Relaxed structures: Pm-3m NbIr3(100) on I-42m Cu2ZnGeSe4(001)

2 cells of NbIr3(100) on 1 of Cu2ZnGeSe4(001), with [01-1] along [100]; the film is strained by +1.1% and +1.1% in the plane and −0.7% along its normal. The learned potential PET-MAD placed the film on the substrate, for up to three pairs of terminations. DFT then relaxed up to 6 Å on each side of the interface, with the rest of the substrate held and the rest of the film rigid, and the same atoms of each slab alone.

The interface (8 Cu, 4 Ge, 18 Ir, 6 Nb, 16 Se and 4 Zn atoms), relaxed in r2SCAN+rVV10:
56
Lattice="5.5615 0 0 0 5.5615 0 0 0 44.8" pbc="T T F"
Cu 2.776 0.016 6.523
Se 4.402 1.509 6.712
Se 1.171 4.062 6.713
Zn 2.779 2.779 8.124
Ge 5.56 5.56 8.184
Se 1.375 1.36 9.622
Se 4.185 4.201 9.622
Cu 2.781 0 10.964
Cu 0 2.781 10.964
Se 4.144 1.417 12.308
Se 1.417 4.144 12.308
Zn 0 0 13.748
Ge 2.781 2.781 13.748
Se 1.417 1.417 15.187
Se 4.144 4.144 15.187
Cu 2.781 0 16.532
Cu 0 2.781 16.532
Se 4.198 1.363 17.876
Se 1.363 4.198 17.876
Ge 0 0 19.316
Zn 2.781 2.781 19.316
Se 1.363 1.363 20.755
Se 4.198 4.198 20.755
Cu 2.874 0.077 22.046
Cu 0.042 2.826 22.147
Se 1.556 4.185 23.407
Se 4.067 1.502 23.484
Zn 5.279 5.277 24.482
Ge 2.404 2.574 25.09
Se 4.312 3.764 26.083
Cu 0.776 2.67 26.918
Se 0.89 0.128 27.138
Nb 4.744 4.147 28.687
Ir 4.955 1.379 28.825
Nb 2.29 1.46 28.844
Ir 2.068 4.153 28.798
Ir 0.756 0 30.687
Ir 0.758 2.791 30.683
Ir 3.568 2.819 30.68
Ir 3.548 5.554 30.679
Ir 4.935 1.4 32.61
Ir 2.153 4.182 32.613
Nb 2.136 1.396 32.659
Nb 4.944 4.184 32.675
Ir 0.761 0.01 34.528
Ir 3.543 0.01 34.526
Ir 0.762 2.791 34.526
Ir 3.542 2.791 34.528
Ir 4.933 1.398 36.495
Ir 2.153 4.179 36.495
Nb 2.155 1.401 36.561
Nb 4.936 4.181 36.561
Ir 0.765 0.009 38.295
Ir 3.544 0.006 38.295
Ir 0.764 2.787 38.295
Ir 3.546 2.789 38.295

The strained slab of Pm-3m NbIr3(100) alone (18 Ir and 6 Nb atoms), relaxed in r2SCAN+rVV10:
24
Lattice="5.5615 0 0 0 5.5615 0 0 0 23.04" pbc="T T F"
Nb 2.144 1.397 6.782
Ir 4.925 1.396 6.806
Ir 2.145 4.177 6.806
Nb 4.925 4.178 6.782
Ir 0.754 0.006 8.633
Ir 3.534 0.006 8.633
Ir 0.754 2.787 8.633
Ir 3.535 2.787 8.633
Nb 2.144 1.397 10.639
Ir 4.925 1.397 10.576
Ir 2.144 4.178 10.576
Nb 4.925 4.178 10.639
Ir 0.753 0.007 12.491
Ir 3.535 0.007 12.489
Ir 0.754 2.787 12.489
Ir 3.533 2.788 12.491
Nb 2.146 1.398 14.524
Ir 4.925 1.395 14.458
Ir 2.144 4.176 14.458
Nb 4.927 4.178 14.524
Ir 0.757 0.006 16.258
Ir 3.536 0.003 16.258
Ir 0.755 2.784 16.258
Ir 3.537 2.786 16.258

The interface (8 Cu, 4 Ge, 18 Ir, 6 Nb, 16 Se and 4 Zn atoms), relaxed in r2SCAN+rVV10:
56
Lattice="5.5615 0 0 0 5.5615 0 0 0 46.08" pbc="T T F"
Cu 2.776 0.016 7.128
Se 4.402 1.509 7.317
Se 1.171 4.062 7.318
Zn 2.779 2.779 8.729
Ge 5.56 5.56 8.789
Se 1.375 1.36 10.227
Se 4.185 4.201 10.227
Cu 2.781 0 11.569
Cu 0 2.781 11.569
Se 4.144 1.417 12.913
Se 1.417 4.144 12.913
Zn 0 0 14.353
Ge 2.781 2.781 14.353
Se 1.417 1.417 15.792
Se 4.144 4.144 15.792
Cu 2.781 0 17.137
Cu 0 2.781 17.137
Se 4.198 1.363 18.481
Se 1.363 4.198 18.481
Ge 0 0 19.921
Zn 2.781 2.781 19.921
Se 1.363 1.363 21.36
Se 4.198 4.198 21.36
Cu 2.78 0 22.706
Cu 0 2.78 22.683
Se 4.168 1.411 24.033
Se 1.39 4.152 24.034
Ge 2.779 2.781 25.508
Zn 5.559 5.561 25.471
Se 1.562 1.201 26.972
Se 3.987 4.369 26.972
Cu 5.556 2.785 27.785
Ir 1.381 1.395 29.458
Ir 4.144 1.382 29.511
Ir 1.408 4.186 29.511
Ir 4.17 4.173 29.458
Nb 5.557 0.003 31.22
Nb 2.776 2.784 31.241
Ir 2.776 0.003 31.348
Ir 5.557 2.784 31.326
Ir 1.385 1.397 33.281
Ir 4.166 1.398 33.274
Ir 1.386 4.17 33.274
Ir 4.167 4.171 33.281
Nb 5.557 0.005 35.127
Nb 2.776 2.786 35.127
Ir 2.776 0.002 35.183
Ir 5.557 2.783 35.183
Ir 1.385 1.391 37.137
Ir 4.165 1.39 37.137
Ir 1.385 4.171 37.137
Ir 4.166 4.172 37.137
Nb 5.558 0.005 38.979
Nb 2.777 2.786 38.979
Ir 5.558 2.78 38.978
Ir 2.777 5.56 38.978

The strained slab of Pm-3m NbIr3(100) alone (18 Ir and 6 Nb atoms), relaxed in r2SCAN+rVV10:
24
Lattice="5.5615 0 0 0 5.5615 0 0 0 23.04" pbc="T T F"
Ir 1.386 1.397 6.78
Ir 4.166 1.397 6.779
Ir 1.386 4.178 6.78
Ir 4.166 4.178 6.78
Nb 5.557 0.007 8.492
Nb 2.776 2.787 8.492
Ir 2.776 0.006 8.616
Ir 5.557 2.787 8.616
Ir 1.386 1.397 10.548
Ir 4.166 1.397 10.548
Ir 1.385 4.177 10.548
Ir 4.167 4.177 10.548
Nb 5.557 0.009 12.405
Nb 2.776 2.789 12.405
Ir 2.776 0.005 12.46
Ir 5.557 2.786 12.46
Ir 1.385 1.395 14.414
Ir 4.166 1.393 14.414
Ir 1.385 4.174 14.414
Ir 4.166 4.175 14.414
Ir 2.777 0.002 16.255
Nb 5.558 0.008 16.256
Nb 2.777 2.789 16.256
Ir 5.558 2.783 16.255
